Relaxed structures from a DFT study of these cases:
- an O vacancy with added S near the interface of amorphous Al2O3 on amorphous InGaZnO4
- an O vacancy near the interface of amorphous Al2O3 on amorphous InGaZnO4

They can include metastable forms and reference structures, such as a clean host or a free molecule. Learned potentials proposed many of the starting structures, and made any amorphous part.

A periodic cell (Al52Ga20In20O157SZn20, charge +4), relaxed in r2SCAN:
270
Lattice="11 0 0 0 11 0 0 0 25.6374" pbc="T T T"
O 7.592 9.483 0.232
Ga 8.306 3.761 0.262
O 0.295 9.919 0.252
In 2.606 3.958 0.499
Zn 6.964 0.241 0.722
Zn 3.568 0.533 0.681
O 5.707 7.182 0.657
Ga 5.707 5.295 1.094
O 8.991 5.317 1.108
In 3.588 7.511 1.099
In 9.429 9.103 1.055
O 5.863 3.237 1.183
In 10.979 6.154 1.178
O 1.411 7.727 1.165
O 3.856 5.382 1.367
O 3.093 2.2 1.643
O 9.139 2.773 1.62
Zn 0.058 2.897 1.64
O 3.356 9.813 1.615
O 0.408 0.977 1.741
Zn 1.478 9.655 1.851
O 0.945 4.494 2.198
O 5.818 0.296 2.381
O 8.772 10.656 2.425
O 9.643 7.556 2.54
Ga 5.787 2.134 2.583
O 6.4 5.568 2.882
Zn 8.442 5.856 2.954
Ga 10.351 0.32 3.075
O 4.299 7.694 3.118
Ga 2.837 2.028 3.434
Zn 8.843 2.898 3.512
O 0.379 9.749 3.489
In 4.281 9.897 3.501
O 7.161 2.115 3.82
O 1.019 6.727 3.757
O 4.579 2.713 3.897
Zn 4.952 4.724 3.943
Ga 1.336 4.879 3.985
Ga 10.712 8.015 3.986
In 7.346 10.933 4.109
O 2.93 0.384 4.198
O 9.338 4.575 4.242
Zn 2.838 7.144 4.245
In 6.024 7.332 4.324
O 1.644 3.017 4.371
O 10.101 1.503 4.466
O 6.009 9.395 4.507
O 3.193 5.224 4.609
O 7.936 6.93 4.983
Zn 1.592 10.22 4.999
O 2.934 8.843 5.121
O 8.758 10.076 5.427
Ga 5.662 2.446 5.497
O 6.124 4.252 5.545
Zn 0.109 2.958 5.629
O 10.667 8.186 5.801
O 6.51 0.909 5.908
O 0.824 4.887 5.903
In 8.233 5.014 5.922
O 5.09 6.817 6.191
In 9.744 0.566 6.43
In 2.765 4.067 6.405
O 4.103 2.374 6.638
In 8.644 8.279 6.582
Zn 0.252 6.518 6.682
O 0.803 10.771 6.695
In 3.823 8.257 6.922
O 9.68 2.656 6.998
Zn 2.686 0.892 7.074
O 1.478 2.531 7.176
O 9.376 6.303 7.308
Zn 5.625 5.34 7.362
O 4.112 10.354 7.35
O 1.71 7.623 7.563
In 6.246 10.815 7.605
Ga 0.719 9.219 7.738
O 7.371 4.484 7.791
O 6.981 8.843 7.767
O 8.329 0.445 8.036
O 3.96 4.541 8.156
In 8.002 2.57 8.418
O 10.017 9.025 8.496
Ga 4.298 2.617 8.59
O 5.997 1.844 8.652
In 0.173 3.05 8.723
Zn 8.575 5.568 8.938
O 4.149 8.225 9.019
O 3.228 1.071 9.098
O 1.832 9.684 9.259
Ga 3.776 10.11 9.267
O 10.836 1.154 9.504
O 5.869 6.003 9.536
Zn 2.094 7.607 9.549
O 9.385 3.875 9.563
In 6.25 8.122 9.575
In 9.261 10.909 9.816
Zn 1.513 0.464 9.969
O 1.55 3.87 10.049
O 5.6 10.311 9.957
Ga 4.305 5.17 10.108
O 8.205 7.09 10.108
Ga 9.866 7.916 10.069
O 0.327 6.886 10.303
O 4.318 3.307 10.4
Zn 6.1 1.302 10.537
O 8.058 1.557 10.508
O 2.968 6.37 10.752
Ga 2.692 2.931 11.239
O 9.693 9.416 11.151
Zn 6.902 5.966 11.411
In 9.007 3.087 11.534
In 1.016 5.306 11.542
O 3.404 9.269 11.539
O 2.035 1.273 11.633
Ga 4.175 7.319 11.943
O 5.989 8.033 11.918
O 5.031 5.603 12.012
Zn 5.031 10.258 12.043
O 5.245 1.195 12.208
O 10.794 3.558 12.335
O 7.994 4.733 12.319
O 2.586 4.094 12.661
Ga 2.292 9.133 13.027
Ga 9.912 9.415 13.007
O 10.283 0.274 13.116
Ga 1.026 1.026 13.096
O 0.539 8.472 13.387
O 7.919 2.264 13.477
Zn 4.243 4.557 13.484
O 0.42 5.715 13.535
O 3.315 7.644 13.528
O 8.531 8.43 13.632
Ga 6.065 1.864 13.671
Ga 6.741 8.409 13.685
O 5.907 10.056 13.822
O 1.957 10.691 13.935
O 5.891 3.68 14.037
Al 7.698 4.136 13.965
Al 0.094 4.046 14.074
O 0.739 2.312 14.345
Al 0.637 7.089 14.571
In 9.575 1.538 14.677
O 9.411 3.781 14.869
O 7.484 5.627 14.982
O 5.82 7.638 15.243
O 5.254 1.27 15.302
O 4.17 5.727 15.256
Al 3.74 7.565 15.336
O 3.592 9.457 15.326
Al 5.086 10.464 15.323
O 2.038 6.849 15.596
O 3.12 3.396 15.735
O 10.324 7.215 15.72
O 9.477 10.31 15.732
Al 2.12 10.389 15.715
Al 5.853 5.723 15.823
S 8.015 0.01 15.889
O 0.772 4.299 15.853
Al 2.499 5.097 16.001
Al 8.724 6.479 15.987
Al 1.442 2.54 16.082
O 2.268 0.998 16.318
Al 4.643 2.711 16.343
O 0.748 9.479 16.39
O 8.298 8.127 16.548
O 10.594 1.976 16.581
Al 10.011 8.812 16.573
O 5.776 4.076 16.698
Al 9.764 3.591 16.753
O 5.622 9.745 16.852
Al 6.603 8.211 16.965
O 8.917 5.148 17.174
O 8.054 2.795 17.278
O 3.972 7.653 17.306
O 6.604 6.343 17.413
Al 7.251 4.369 17.636
O 2.504 5.237 17.784
O 2.881 10.211 17.773
Al 7.908 1.193 17.944
O 4.352 1.946 17.902
Al 4.297 9.266 17.934
O 1.597 2.632 18.043
Al 1.195 9.592 18.134
Al 2.701 1.096 18.166
Al 2.791 6.855 18.374
O 10.342 3.546 18.524
O 10.233 9.073 18.458
Al 10.939 1.811 18.627
O 6.504 0.523 18.697
Al 1.221 4.32 18.689
O 1.441 7.946 18.651
O 0.925 0.217 18.809
O 9.38 0.809 18.787
O 6.755 8.487 18.754
O 0.157 5.746 18.925
Al 7.235 6.779 19.18
O 7.515 4.748 19.35
Al 9.477 5.051 19.275
Al 10.754 7.42 19.316
O 8.99 6.849 19.365
Al 5.142 1.535 19.489
O 4.596 9.336 19.703
Al 9.525 10.277 19.655
O 3.385 0.935 19.905
Al 6.416 9.951 19.86
O 3.53 6.707 19.966
O 0.497 1.931 20.428
O 1.942 4.244 20.361
O 6.005 6.39 20.404
O 6.026 2.813 20.461
O 8.049 10.159 20.526
Al 1.019 0.214 20.718
Al 6.186 4.626 20.829
Al 4.896 7.758 20.803
O 2.123 9.778 20.844
O 5.604 0.363 20.91
O 9.805 4.708 20.985
O 0.147 7.478 21.04
Al 3.806 10.511 20.972
Al 3.004 5.471 21.098
O 10.522 10.31 21.053
Al 1.343 2.994 21.496
O 6.249 8.791 21.502
O 4.423 4.574 21.678
Al 6.627 1.666 21.838
Al 1.721 8.204 21.809
Al 0.088 5.761 21.878
O 3.639 8.226 22.04
O 1.852 6.297 22.157
Al 7.645 9.621 22.176
O 8.293 2.334 22.254
O 7.22 4.849 22.33
Al 8.888 4.171 22.419
O 1.022 0.489 22.523
O 2.731 2.449 22.513
O 0.5 3.993 22.653
O 3.9 10.932 22.78
Al 4.176 3.359 22.946
Al 10.649 10.242 22.875
O 7.044 0.114 23.041
O 9.117 9.076 23.002
O 9.818 5.94 23.13
O 5.642 2.386 23.151
Al 2.493 0.849 23.321
O 0.818 8.877 23.29
O 5.054 6.448 23.62
Al 6.613 5.768 23.726
Al 4.171 7.922 23.674
Al 9.306 7.465 23.791
Al 5.388 10.839 23.766
Al 8.707 1.682 23.873
O 10.028 0.523 24.183
O 9.343 3.534 24.203
O 7.607 7.175 24.213
Al 0.13 3.936 24.345
O 5.385 9.133 24.271
O 4.093 3.482 24.706
O 2.848 8.04 24.792
O 2.165 0.519 24.975
Al 5.733 2.635 25.046
Al 1.072 8.405 25.035
O 6.721 4.622 25.112
O 7.541 1.964 25.213
O 1.021 5.154 25.232
Al 6.579 8.227 25.219
O 5.231 0.811 25.26
O 0.615 2.575 25.348
O 10.299 7.665 25.251
Al 0.461 0.745 25.504

A periodic cell (Al52Ga20In20O157SZn20), relaxed in r2SCAN:
270
Lattice="11 0 0 0 11 0 0 0 25.6374" pbc="T T T"
Ga 8.302 3.749 0.338
O 7.599 9.495 0.255
O 0.294 9.938 0.275
In 2.579 3.956 0.514
Zn 6.943 0.262 0.676
Zn 3.581 0.536 0.69
O 5.73 7.194 0.686
Ga 5.709 5.307 1.105
O 8.992 5.32 1.107
In 3.595 7.513 1.094
In 9.433 9.101 1.097
O 5.889 3.232 1.204
In 10.966 6.152 1.175
O 1.407 7.729 1.151
O 3.854 5.39 1.337
O 3.115 2.206 1.633
O 9.073 2.649 1.635
O 3.382 9.796 1.585
Zn 10.972 2.899 1.665
O 0.423 0.985 1.782
Zn 1.508 9.653 1.853
O 0.94 4.465 2.181
O 5.831 0.278 2.332
O 8.84 10.572 2.549
Ga 5.835 2.096 2.588
O 9.675 7.526 2.553
O 6.418 5.543 2.892
Zn 8.476 5.79 2.969
Ga 10.415 0.297 3.147
O 4.343 7.691 3.101
Ga 2.881 2.004 3.422
Zn 8.867 2.826 3.545
O 0.444 9.71 3.504
In 4.355 9.87 3.463
O 1.103 6.696 3.705
O 7.171 2.039 3.869
O 4.624 2.664 3.895
Zn 5.015 4.672 4
Ga 1.361 4.848 3.965
Ga 10.787 7.957 3.973
O 2.966 0.333 4.119
In 7.47 10.903 4.238
O 1.664 2.971 4.346
O 9.347 4.517 4.263
Zn 2.918 7.104 4.282
In 6.08 7.31 4.306
O 6.098 9.376 4.455
O 10.104 1.433 4.552
O 3.223 5.165 4.568
O 7.968 6.881 5.027
Zn 1.673 10.173 5
O 3.025 8.82 5.136
Ga 5.733 2.364 5.513
Zn 0.108 2.875 5.623
O 6.178 4.179 5.557
O 8.832 10.068 5.619
O 10.713 8.076 5.771
O 0.832 4.83 5.862
O 6.62 0.861 6.017
In 8.268 4.956 5.965
O 5.101 6.768 6.124
In 2.781 3.973 6.334
O 4.124 2.257 6.554
In 8.722 8.207 6.644
In 9.837 0.481 6.728
Zn 0.297 6.45 6.708
O 0.906 10.693 6.7
In 3.934 8.245 6.934
Zn 2.742 0.835 7.088
O 1.484 2.467 7.142
O 9.699 2.598 7.055
Zn 5.627 5.318 7.382
O 9.427 6.212 7.372
O 4.177 10.327 7.383
O 1.808 7.55 7.549
O 7.418 4.396 7.81
O 7.005 8.757 7.791
Ga 0.834 9.149 7.753
In 6.354 10.785 7.753
O 3.951 4.447 8.016
O 8.409 0.361 8.332
O 10.123 8.859 8.389
In 8.047 2.52 8.514
Ga 4.344 2.651 8.505
O 6.02 1.855 8.627
In 0.228 3.029 8.731
Zn 8.555 5.462 9.008
O 4.187 8.207 9.049
O 3.286 1.121 9.088
O 10.9 1.02 9.273
O 5.887 6.006 9.305
O 1.891 9.667 9.26
Ga 3.819 10.087 9.295
Zn 2.224 7.49 9.524
In 6.3 8.05 9.614
O 9.469 3.8 9.654
Zn 1.581 0.48 9.931
Ga 9.96 7.851 9.949
O 5.629 10.359 9.912
O 1.653 3.833 10.007
O 8.292 7.008 10.175
In 9.351 0.14 10.318
Ga 4.639 5.2 10.347
O 0.433 6.827 10.276
O 4.501 3.337 10.374
Zn 5.986 1.423 10.55
O 7.933 1.685 10.608
O 3.133 6.324 10.8
O 9.702 9.277 11.134
Ga 2.848 2.932 11.171
O 3.381 9.347 11.511
O 2.147 1.298 11.581
In 1.143 5.25 11.553
In 9.144 2.973 11.694
Zn 7.456 6.286 11.925
Ga 4.219 7.406 11.948
O 5.9 8.315 11.867
Zn 5.083 10.255 12.04
O 5.34 5.798 12.07
O 5.214 1.177 12.249
O 10.118 0.93 12.3
O 10.994 3.528 12.325
O 8.103 4.595 12.448
O 2.774 4.106 12.573
Ga 0.87 1.232 12.855
Ga 9.795 8.81 12.911
Ga 2.222 9.182 12.947
O 0.6 8.217 13.138
O 8.245 7.73 13.168
Zn 4.37 4.638 13.45
O 0.476 5.606 13.527
O 3.317 7.715 13.509
Ga 6.037 1.805 13.739
O 7.887 2.144 13.676
Ga 6.637 8.402 13.733
O 1.606 10.708 13.784
O 5.942 10.082 13.923
O 5.886 3.629 14.062
Al 0.03 3.977 14.108
Al 7.698 4.028 14.075
O 9.693 9.928 14.293
O 0.556 2.183 14.391
Al 0.658 7.015 14.482
In 9.512 1.113 14.648
O 9.38 3.825 14.901
O 7.391 5.577 15.021
O 4.119 5.74 15.236
O 5.708 7.66 15.249
O 5.115 1.288 15.313
Al 3.672 7.609 15.324
O 3.442 9.56 15.251
O 10.213 7.309 15.406
Al 5.009 10.505 15.367
O 1.991 6.862 15.579
Al 1.915 10.472 15.563
O 3.065 3.39 15.746
O 0.762 4.289 15.818
Al 5.784 5.759 15.865
Al 8.719 6.456 15.894
Al 9.741 9.108 15.9
Al 2.467 5.084 15.979
Al 1.352 2.533 16.117
S 8.128 10.92 16.242
O 2.201 1.003 16.299
O 8.203 8.122 16.286
O 0.478 9.674 16.311
Al 4.58 2.725 16.361
O 10.572 1.988 16.667
Al 9.669 3.554 16.746
O 5.695 4.118 16.751
O 5.477 9.743 16.884
Al 6.583 8.296 16.956
O 8.896 5.2 17.165
O 7.999 2.864 17.312
O 3.861 7.674 17.275
O 6.546 6.413 17.426
Al 7.211 4.427 17.639
O 2.444 5.263 17.761
O 2.723 10.21 17.792
O 4.284 1.942 17.912
Al 4.138 9.281 17.934
Al 7.895 1.24 17.97
O 1.577 2.666 18.066
Al 0.946 9.648 18.067
Al 2.616 1.079 18.169
Al 2.669 6.892 18.346
O 10.325 3.624 18.523
Al 10.889 1.874 18.647
O 1.349 8.007 18.553
O 6.463 0.584 18.735
Al 1.163 4.362 18.689
O 6.786 8.556 18.734
O 10.207 9.19 18.656
O 0.854 0.281 18.831
O 9.311 0.992 18.976
O 0.141 5.823 18.955
Al 7.201 6.835 19.17
Al 9.466 5.121 19.257
Al 10.687 7.526 19.318
O 7.468 4.8 19.354
O 8.943 6.886 19.359
Al 5.088 1.559 19.494
O 4.559 9.36 19.688
Al 9.484 10.399 19.721
Al 6.384 10.011 19.83
O 3.329 0.947 19.92
O 3.447 6.768 19.938
O 1.916 4.292 20.363
O 5.948 6.436 20.379
O 0.491 1.989 20.457
O 5.981 2.847 20.471
O 7.99 10.219 20.556
Al 0.979 0.265 20.741
Al 6.158 4.67 20.814
Al 4.845 7.801 20.779
O 5.541 0.391 20.931
O 2.071 9.813 20.886
O 9.774 4.755 20.978
O 0.104 7.537 21.049
Al 3.758 10.529 20.982
Al 2.962 5.531 21.093
O 10.451 10.444 21.144
Al 1.336 3.048 21.506
O 6.207 8.811 21.501
O 4.39 4.627 21.667
Al 6.597 1.694 21.837
Al 0.06 5.832 21.845
Al 1.664 8.226 21.808
O 3.612 8.253 22.038
O 1.827 6.325 22.182
Al 7.603 9.644 22.176
O 8.269 2.37 22.266
O 7.198 4.89 22.325
Al 8.877 4.22 22.417
O 2.722 2.501 22.533
O 1.013 0.54 22.564
O 0.46 4.018 22.659
O 3.864 10.953 22.8
Al 4.165 3.421 22.948
Al 10.627 10.293 22.915
O 6.998 0.134 23.041
O 9.073 9.11 23.029
O 5.628 2.446 23.149
O 9.799 5.972 23.13
Al 2.483 0.901 23.345
O 0.786 8.912 23.314
O 5.039 6.46 23.641
Al 6.594 5.783 23.742
Al 4.158 7.929 23.664
Al 9.29 7.496 23.796
Al 5.359 10.846 23.76
Al 8.712 1.742 23.884
O 10.01 0.559 24.224
O 9.325 3.56 24.22
O 7.594 7.188 24.225
O 5.375 9.144 24.284
Al 0.11 3.96 24.351
O 4.08 3.51 24.716
O 2.84 8.062 24.789
O 2.158 0.561 25.001
Al 5.73 2.673 25.042
Al 1.06 8.421 25.041
O 6.705 4.62 25.119
O 5.211 0.838 25.236
O 7.516 1.971 25.196
O 1.015 5.173 25.227
Al 6.575 8.241 25.236
O 10.283 7.691 25.259
O 0.59 2.602 25.374
Al 0.456 0.769 25.543

A periodic cell (Al52Ga20In20O157SZn20, charge +2), relaxed in r2SCAN:
270
Lattice="11 0 0 0 11 0 0 0 25.6374" pbc="T T T"
O 7.595 9.494 0.223
Ga 8.329 3.765 0.312
O 0.297 9.93 0.257
In 2.602 3.956 0.499
Zn 6.99 0.268 0.708
Zn 3.577 0.535 0.675
O 5.721 7.194 0.671
Ga 5.717 5.306 1.087
O 8.995 5.343 1.097
In 3.596 7.512 1.096
In 9.427 9.103 1.052
O 5.87 3.238 1.184
In 10.971 6.156 1.175
O 1.411 7.73 1.164
O 3.862 5.383 1.356
O 3.113 2.201 1.639
O 9.114 2.672 1.604
Zn 0.014 2.911 1.639
O 3.353 9.822 1.613
O 0.439 0.987 1.751
Zn 1.476 9.656 1.855
O 0.954 4.487 2.189
O 5.828 0.294 2.37
O 8.777 10.641 2.435
O 9.633 7.571 2.547
Ga 5.782 2.13 2.579
O 6.399 5.567 2.884
Zn 8.449 5.847 2.936
Ga 10.35 0.336 3.061
O 4.289 7.7 3.115
Ga 2.829 2.028 3.424
Zn 8.829 2.909 3.483
O 0.376 9.755 3.492
In 4.275 9.892 3.501
O 1.003 6.722 3.749
O 7.147 2.118 3.83
O 4.572 2.709 3.893
Zn 4.947 4.721 3.943
Ga 1.333 4.878 3.978
Ga 10.708 8.02 3.988
In 7.347 10.934 4.106
O 2.929 0.385 4.193
Zn 2.824 7.147 4.244
O 9.335 4.571 4.252
In 6.015 7.329 4.315
O 1.639 3.013 4.368
O 10.094 1.494 4.472
O 6.007 9.396 4.501
O 3.187 5.221 4.608
O 7.922 6.936 4.994
Zn 1.588 10.226 4.998
O 2.924 8.848 5.13
O 8.742 10.069 5.439
Ga 5.671 2.446 5.488
O 6.114 4.253 5.541
Zn 0.092 2.962 5.619
O 10.663 8.184 5.806
O 6.513 0.905 5.915
O 0.821 4.882 5.899
In 8.208 5.013 5.915
O 5.086 6.818 6.188
In 9.741 0.558 6.428
In 2.765 4.058 6.397
O 4.105 2.363 6.63
In 8.635 8.27 6.59
Zn 0.24 6.508 6.68
O 0.797 10.765 6.698
In 3.818 8.254 6.918
O 9.686 2.639 7.01
Zn 2.687 0.892 7.07
O 1.474 2.525 7.17
O 9.367 6.297 7.312
O 4.112 10.354 7.346
Zn 5.616 5.355 7.391
O 1.703 7.61 7.566
In 6.245 10.814 7.614
Ga 0.714 9.206 7.731
O 7.372 4.464 7.786
O 6.979 8.842 7.785
O 8.33 0.436 8.044
O 3.947 4.528 8.151
In 8.005 2.562 8.424
O 10.017 9.013 8.502
Ga 4.295 2.622 8.585
O 5.995 1.844 8.655
In 0.173 3.038 8.725
Zn 8.56 5.554 8.941
O 4.143 8.227 9.016
O 3.223 1.071 9.094
O 1.828 9.681 9.25
Ga 3.771 10.11 9.257
O 10.836 1.142 9.509
O 5.866 6.002 9.497
O 9.384 3.862 9.574
Zn 2.098 7.599 9.552
In 6.242 8.113 9.589
In 9.261 10.897 9.824
Zn 1.515 0.456 9.974
O 1.55 3.852 10.05
O 5.587 10.319 9.956
Ga 4.334 5.167 10.141
O 8.21 7.079 10.114
Ga 9.87 7.902 10.078
O 0.332 6.872 10.311
O 4.32 3.3 10.398
Zn 6.096 1.302 10.541
O 8.056 1.544 10.513
O 2.973 6.366 10.755
O 9.704 9.406 11.157
Ga 2.698 2.925 11.251
In 1.026 5.285 11.55
Zn 6.923 5.984 11.453
O 3.379 9.269 11.533
O 2.042 1.261 11.638
In 9.008 3.067 11.554
Ga 4.187 7.307 11.949
O 5.998 8.024 11.9
O 5.039 5.6 12.004
Zn 4.962 10.301 12.044
O 5.233 1.227 12.21
O 10.806 3.522 12.338
O 8.01 4.721 12.336
O 2.578 4.081 12.667
Ga 2.285 9.126 13.034
Ga 9.907 9.424 13.024
O 10.271 0.282 13.093
Ga 1.01 1.032 13.092
O 0.532 8.461 13.387
O 7.926 2.249 13.48
Zn 4.249 4.551 13.485
O 0.393 5.699 13.529
O 3.323 7.646 13.527
O 8.512 8.435 13.609
Ga 6.075 1.857 13.682
Ga 6.725 8.437 13.672
O 5.839 10.05 13.792
O 1.94 10.688 13.933
Al 7.706 4.122 13.98
O 5.9 3.669 14.058
Al 0.09 4.021 14.078
O 0.73 2.291 14.364
Al 0.628 7.072 14.565
In 9.56 1.484 14.726
O 9.411 3.762 14.881
O 7.49 5.623 14.989
O 5.826 7.651 15.241
O 5.253 1.262 15.307
O 4.18 5.73 15.261
Al 3.737 7.564 15.34
O 3.584 9.454 15.325
Al 5.089 10.455 15.328
O 2.038 6.834 15.575
O 3.129 3.392 15.737
O 10.322 7.211 15.712
O 9.553 10.331 15.71
Al 2.118 10.388 15.715
O 0.788 4.296 15.84
Al 5.862 5.734 15.832
S 7.993 10.944 15.872
Al 2.506 5.092 15.999
Al 8.725 6.48 15.999
Al 1.444 2.539 16.089
O 2.269 0.996 16.322
Al 4.654 2.713 16.342
O 0.776 9.45 16.391
O 8.312 8.131 16.549
O 10.604 1.982 16.603
Al 10.021 8.829 16.55
O 5.775 4.087 16.714
Al 9.746 3.579 16.764
O 5.594 9.738 16.865
Al 6.621 8.241 16.961
O 8.915 5.147 17.181
O 8.053 2.798 17.281
O 3.95 7.644 17.306
O 6.609 6.363 17.411
Al 7.255 4.359 17.647
O 2.504 5.235 17.782
O 2.88 10.215 17.784
Al 7.921 1.156 17.866
O 4.359 1.949 17.901
Al 4.282 9.252 17.939
O 1.606 2.637 18.047
Al 1.193 9.591 18.136
Al 2.707 1.098 18.17
Al 2.782 6.848 18.386
O 10.347 3.553 18.529
O 10.243 9.081 18.455
Al 10.936 1.812 18.618
O 6.52 0.528 18.683
Al 1.21 4.327 18.689
O 1.448 7.952 18.665
O 0.925 0.221 18.808
O 9.377 0.81 18.771
O 6.767 8.498 18.752
O 0.155 5.76 18.9
Al 7.239 6.789 19.176
Al 9.484 5.067 19.269
Al 10.755 7.427 19.329
O 7.515 4.755 19.353
O 8.988 6.857 19.362
Al 5.163 1.532 19.481
Al 9.528 10.287 19.647
O 4.599 9.331 19.703
Al 6.422 9.961 19.847
O 3.394 0.936 19.904
O 3.528 6.707 19.973
O 0.5 1.937 20.423
O 1.933 4.257 20.364
O 6.006 6.395 20.399
O 6.037 2.814 20.461
O 8.053 10.159 20.522
Al 1.018 0.222 20.715
Al 6.191 4.63 20.829
Al 4.898 7.759 20.808
O 2.119 9.785 20.844
O 5.61 0.362 20.9
O 9.815 4.725 20.98
O 0.142 7.492 21.046
Al 3.806 10.507 20.97
Al 3 5.479 21.113
O 10.515 10.335 21.054
Al 1.336 3.004 21.493
O 6.253 8.79 21.501
O 4.425 4.57 21.667
Al 6.637 1.668 21.838
Al 1.712 8.194 21.802
Al 0.1 5.791 21.87
O 3.639 8.245 22.036
O 1.865 6.294 22.186
Al 7.646 9.624 22.169
O 8.304 2.345 22.26
O 7.228 4.857 22.331
Al 8.906 4.196 22.421
O 1.024 0.5 22.521
O 2.729 2.461 22.511
O 0.487 3.989 22.655
O 3.902 10.945 22.776
Al 4.179 3.366 22.94
Al 10.652 10.251 22.872
O 7.034 0.111 23.028
O 9.119 9.086 23.003
O 5.646 2.396 23.144
O 9.824 5.943 23.132
Al 2.495 0.86 23.316
O 0.823 8.891 23.293
O 5.06 6.453 23.608
Al 6.613 5.772 23.729
Al 4.17 7.917 23.667
Al 9.309 7.471 23.788
Al 5.388 10.84 23.764
Al 8.732 1.72 23.884
O 10.038 0.539 24.188
O 9.35 3.544 24.216
O 7.609 7.184 24.209
Al 0.134 3.949 24.348
O 5.379 9.135 24.272
O 4.095 3.486 24.702
O 2.852 8.046 24.794
O 2.169 0.529 24.971
Al 5.745 2.648 25.039
Al 1.074 8.413 25.034
O 6.726 4.621 25.114
O 7.534 1.963 25.194
O 1.027 5.166 25.23
O 10.304 7.679 25.244
Al 6.578 8.232 25.219
O 5.231 0.819 25.252
O 0.626 2.589 25.354
Al 0.47 0.757 25.512
